Relaxed surfaces of Fe4AlGeO8 (P213)

Miller indices refer to the conventional cell with roughly a = 8.3 Å. A slab's termination, or an adsorbate's site, needn't be the most stable one. Unless it was free, the lattice is the bulk crystal's, which may come from another functional.

A (100) slab (8 Al, 32 Fe, 8 Ge and 64 O atoms, net moment 60 μB), relaxed in r2SCAN:
112
Lattice="8.2714 0 0 0 8.2714 0 0 0 30.7851" pbc="T T F"
Fe 1.305 6.985 7.402
O 1.094 5.203 7.798
O 5.182 5.241 8.077
O 7.593 7.322 8.08
O 2.966 7.503 8.051
O 1.222 1.092 8.233
O 3.147 2.924 8.182
Fe 1.124 3.267 8.229
Fe 7.318 5.255 8.21
O 4.904 0.801 8.302
O 7.47 3.334 8.287
Fe 4.949 7.198 8.32
Al 3.134 1.071 8.445
Ge 4.258 4.06 9.009
Ge 0.074 0.157 9.252
Fe 1.067 5.211 9.905
O 3.159 5.021 10.049
O 5.34 3.12 10.1
Al 7.28 3.184 10.104
O 3.118 0.948 10.25
O 7.273 1.224 10.176
O 7.283 5.083 10.231
Fe 3.087 7.08 10.18
O 0.904 3.166 10.263
O 5.151 7.212 10.327
Fe 5.197 1.002 10.397
O 0.958 7.333 10.397
Fe 1.953 1.995 11.301
Fe 6.223 6.142 11.37
O 7.2 3.156 12.07
Fe 5.117 2.877 12.218
Fe 3.072 5.072 12.174
O 0.976 5.343 12.238
Fe 7.042 1.059 12.323
O 3.075 3.034 12.324
O 2.871 7.194 12.344
O 0.93 0.887 12.416
O 5.037 5.075 12.395
Al 0.914 7.286 12.369
O 7.316 7.298 12.374
O 4.984 0.822 12.473
Ge 8.148 4.248 13.135
Ge 3.973 8.076 13.445
O 0.848 3.235 14.16
O 7.027 5.133 14.225
O 5.112 3.146 14.264
O 3.193 5.031 14.32
Al 5.067 5.006 14.27
O 0.938 7.232 14.259
O 7.213 0.995 14.384
Fe 0.979 1.159 14.443
Fe 2.914 2.991 14.356
O 5.057 6.971 14.351
O 3.076 0.875 14.571
Fe 7.179 7.225 14.551
Fe 2.116 6.218 15.345
Fe 6.156 2.082 15.44
Fe 1.092 3.089 16.234
O 5.195 5.011 16.214
Fe 7.293 5.294 16.342
O 3.214 2.835 16.434
O 1.059 5.131 16.401
Fe 5.357 7.127 16.43
Al 3.204 0.87 16.515
O 5.078 0.896 16.465
O 7.333 3.096 16.526
O 3.159 7.281 16.521
O 1.245 0.997 16.56
O 7.423 7.371 16.625
Ge 4.299 3.94 17.34
Ge 0.124 0.112 17.65
O 3.287 4.957 18.313
O 3.235 0.939 18.39
O 5.4 3.058 18.441
O 0.956 3.163 18.412
Al 7.357 3.15 18.416
O 7.341 5.023 18.369
O 7.296 1.207 18.547
Fe 1.23 5.195 18.462
O 5.196 7.17 18.461
Fe 5.199 0.937 18.611
Fe 3.155 7.013 18.567
O 1.072 7.291 18.715
Fe 2.048 2.006 19.416
Fe 6.318 6.131 19.484
O 7.314 3.197 20.388
Fe 3.075 5.138 20.388
O 3.121 3.076 20.458
O 5.154 5.083 20.535
O 7.367 7.302 20.522
O 0.989 0.947 20.554
Fe 5.184 2.945 20.605
O 0.998 5.359 20.609
O 5.113 0.885 20.736
Al 0.992 7.319 20.681
O 2.932 7.256 20.685
Fe 7.204 1.075 20.881
Ge 8.197 4.293 21.533
Ge 4.014 8.196 21.776
Al 5.137 5.207 22.34
Fe 3.322 3.063 22.465
O 3.367 4.937 22.483
O 0.801 7.47 22.498
Fe 0.954 1.12 22.575
O 7.05 5.227 22.552
O 5.125 7.06 22.603
Fe 7.148 7.403 22.557
O 3.089 1.106 22.708
O 0.678 3.187 22.705
O 5.306 3.367 22.734
O 7.177 1.067 22.987
Fe 6.967 2.849 23.383

A (100) slab (8 Al, 32 Fe, 8 Ge and 64 O atoms, net moment 60 μB), relaxed in r2SCAN:
112
Lattice="8.2714 0 0 0 8.2714 0 0 0 30.3893" pbc="T T F"
Ge 0.111 0.009 6.951
O 0.81 3.064 7.818
O 3.187 0.894 7.881
O 7.305 4.923 7.924
Fe 0.976 5.075 7.855
Fe 3.168 7.25 7.918
O 5.212 7.326 7.902
O 7.33 1.117 8.006
O 2.872 5.36 7.991
Fe 5.172 0.929 8.094
O 5.497 2.837 8.094
Al 7.294 3.091 8.144
O 0.958 7.27 8.202
Fe 1.973 1.954 8.806
Fe 6.251 6.153 8.875
Fe 4.964 3.142 9.923
Fe 3.108 5.029 9.862
O 2.97 3.036 10
O 7.266 3.091 9.998
O 0.986 0.9 10.118
Fe 7.155 0.937 10.098
O 5.118 5.165 10.104
O 0.957 5.347 10.086
O 2.916 7.224 10.132
Al 0.963 7.277 10.101
O 7.32 7.258 10.081
O 5.068 0.928 10.177
Ge 8.168 4.257 10.985
Ge 4.036 8.152 11.143
O 5.111 3.22 11.96
O 0.89 3.259 12.001
O 3.221 5.069 11.994
Al 5.097 5.095 11.997
O 7.038 5.167 12.033
O 0.954 7.283 12.001
O 7.255 1.039 12.139
Fe 1.043 1.186 12.134
Fe 2.925 3.014 12.077
O 5.096 7.046 12.081
O 3.144 0.931 12.291
Fe 7.203 7.262 12.267
Fe 6.171 2.144 13.149
Fe 2.147 6.256 13.053
O 5.188 5.078 13.942
Fe 1.129 3.139 14.027
O 1.089 5.196 14.149
Fe 7.297 5.352 14.12
O 1.282 1.034 14.248
O 5.111 0.952 14.2
O 3.235 2.884 14.163
Fe 5.38 7.185 14.189
O 3.186 7.326 14.244
Al 3.24 0.922 14.258
O 7.35 3.16 14.259
O 7.441 7.409 14.336
Ge 4.309 3.994 15.061
Ge 0.174 0.142 15.328
O 3.214 0.975 16.131
O 5.418 3.102 16.141
Al 7.375 3.213 16.131
O 3.306 4.998 16.053
O 7.321 5.081 16.145
O 7.371 1.252 16.226
O 0.975 3.184 16.189
Fe 1.244 5.222 16.2
O 5.225 7.211 16.24
Fe 3.162 7.055 16.27
Fe 5.265 0.997 16.362
O 1.053 7.329 16.447
Fe 2.035 1.992 17.24
Fe 6.282 6.151 17.336
O 7.279 3.205 18.098
Fe 3.067 5.145 18.122
Fe 7.06 1.122 18.313
Fe 5.179 2.95 18.255
O 3.119 3.097 18.25
O 0.96 5.361 18.308
O 0.976 0.916 18.429
O 5.026 0.877 18.389
O 5.09 5.125 18.388
O 2.903 7.24 18.356
Al 0.961 7.313 18.392
O 7.356 7.338 18.396
Ge 8.172 4.255 19.246
Ge 4.032 8.15 19.404
O 0.933 3.207 20.212
Fe 3.019 3.199 20.292
O 5.122 3.236 20.272
O 3.185 5.149 20.308
Al 5.099 5.13 20.288
O 7.052 5.183 20.257
O 5.093 7.06 20.303
O 0.982 7.242 20.285
O 3.13 1.044 20.391
O 7.106 1.1 20.389
Fe 0.828 0.994 20.467
Fe 7.244 7.378 20.527
Fe 2.116 6.254 21.515
Fe 6.109 2.182 21.583
Al 3.158 1.045 22.245
O 5.094 5.137 22.187
O 1.361 1.299 22.295
Fe 1.037 3.206 22.295
O 3.195 3.018 22.383
O 7.008 7.047 22.398
O 7.322 3.242 22.508
O 1.076 5.081 22.487
Fe 7.304 5.157 22.471
Fe 5.112 7.332 22.534
O 3.169 7.484 22.466
O 4.946 1.072 22.571
Ge 4.246 4.127 23.438

A (110) slab (8 Al, 32 Fe, 8 Ge and 64 O atoms, net moment 64 μB), relaxed in r2SCAN:
112
Lattice="8.2714 0 0 0 11.6975 0 0 0 26.1914" pbc="T T F"
O 3.349 0.082 7.097
Fe 5.276 0.103 7.159
O 7.156 0.268 7.256
Fe 5.371 5.827 7.547
O 3.373 5.888 7.458
O 7.252 5.857 7.465
Fe 2.921 10.495 8.536
Ge 8.156 0.161 8.647
Fe 2.957 1.3 8.561
Fe 3.027 4.326 8.564
O 5.031 4.248 8.674
O 4.955 7.365 8.691
O 5.006 10.429 8.727
O 0.956 10.453 8.699
O 4.942 1.344 8.816
Ge 0.106 5.849 8.767
Al 3.098 7.074 8.831
O 1.253 7.213 8.771
O 1.005 1.55 8.865
O 1.077 4.352 8.904
Fe 6.078 2.78 9.043
Fe 5.935 8.878 9.1
O 3.103 8.688 9.885
Fe 1.028 8.908 10.032
Al 5.079 0.01 10.088
O 7.046 0.065 10.119
Fe 5.265 5.693 10.105
Al 0.971 2.907 10.196
O 2.909 2.881 10.184
O 3.245 5.883 10.185
O 3.194 11.681 10.163
O 7.415 2.964 10.315
O 7.342 5.965 10.286
O 7.335 8.718 10.295
Ge 4.315 8.754 11.286
O 5.096 1.352 11.519
O 5.201 10.348 11.452
O 0.981 1.573 11.605
Ge 4.028 2.794 11.579
O 1.021 4.235 11.622
O 5.045 4.235 11.629
Fe 2.008 5.847 11.604
O 5.389 7.277 11.577
O 0.939 7.4 11.649
Al 7.344 7.423 11.631
O 1.052 10.222 11.615
Fe 2.098 0.053 11.691
Fe 7.138 4.394 11.679
Fe 7.224 1.316 11.804
Fe 7.292 10.427 11.761
O 3.322 8.756 12.74
O 7.296 8.752 12.946
Fe 5.131 5.791 13.048
O 7.274 6.006 13.04
O 7.221 2.922 13.085
Fe 0.995 2.982 13.143
O 3.085 5.851 13.107
Fe 1.243 8.814 13.091
Fe 5.379 11.657 13.1
O 3.16 0.021 13.246
O 3.139 2.767 13.151
O 7.458 0.018 13.451
Fe 3.088 7.457 14.387
Fe 3.156 10.044 14.431
O 5.075 1.373 14.543
Fe 3.002 4.379 14.513
Fe 6.234 8.72 14.501
Al 3.208 1.35 14.56
O 1.254 1.496 14.615
Fe 6.143 2.926 14.587
O 0.91 4.538 14.562
O 5.156 4.538 14.57
Ge 8.163 5.979 14.613
O 5.117 7.2 14.586
O 5.188 10.249 14.577
O 0.961 7.421 14.672
O 1.065 10.122 14.739
Ge 0.179 0.019 14.905
O 3.2 0.055 15.897
O 3.206 2.808 15.905
O 3.279 5.809 15.877
O 7.381 2.89 16.007
Al 5.107 5.866 15.996
O 7.045 5.893 16.007
O 7.33 8.789 16.028
Fe 1.13 3.081 16.086
O 2.91 8.708 16.072
Al 0.944 8.763 16.103
Fe 5.164 11.562 16.16
O 7.239 0.085 16.306
Fe 1.943 5.994 17.148
Fe 1.799 11.592 17.092
O 5.213 4.421 17.287
O 5.141 7.223 17.326
O 5.389 1.56 17.421
Al 7.234 1.699 17.36
Ge 4.242 2.924 17.425
O 0.806 7.429 17.375
O 0.819 1.408 17.501
O 0.895 4.525 17.517
Ge 4.021 8.612 17.544
O 0.871 10.042 17.464
O 5.092 10.017 17.492
Fe 7.162 4.447 17.628
Fe 7.093 7.473 17.63
Fe 7.057 9.975 17.655
Fe 1.236 2.946 18.645
O 3.116 2.916 18.727
O 7.508 2.886 18.733
O 3.02 8.505 18.935
Fe 1.14 8.67 19.033
O 7.485 8.691 19.095
